Relaxed crystal structures

Mn2CoB2 (Cmmm), relaxed in r2SCAN+rVV10:
{"group": "Cmmm", "cell": {"a": 2.931, "b": 10.534, "c": 2.952}, "sites": [["Mn", "4i", 0, 0.1371, 0], ["Co", "2c", 0.5, 0, 0.5], ["B", "4j", 0, 0.2959, 0.5]]}

Mn2CoB2 (P4/mbm), relaxed in r2SCAN+rVV10:
{"group": "P4/mbm", "cell": {"a": 5.484, "c": 2.997}, "sites": [["Mn", "4h", 0.1748, 0.6748, 0.5], ["Co", "2a", 0, 0, 0], ["B", "4g", 0.3845, 0.8845, 0]]}

Mn3CoSi4 (R3), relaxed in r2SCAN+rVV10:
{"group": "R3", "cell": {"a": 6.379, "c": 7.775}, "sites": [["Mn", "9b", 0.0205, 0.7655, 0], ["Co", "3a", 0, 0, 0.5202], ["Si", "3a", 0, 0, 0.2305], ["Si", "9b", 0.107, 0.3973, 0.4306]]}

V4MoMn (P4/mmm), relaxed in r2SCAN+rVV10:
{"group": "P4/mmm", "cell": {"a": 2.971, "c": 8.993}, "sites": [["V", "2g", 0, 0, 0.3401], ["V", "2h", 0.5, 0.5, 0.1707], ["Mo", "1a", 0, 0, 0], ["Mn", "1d", 0.5, 0.5, 0.5]]}
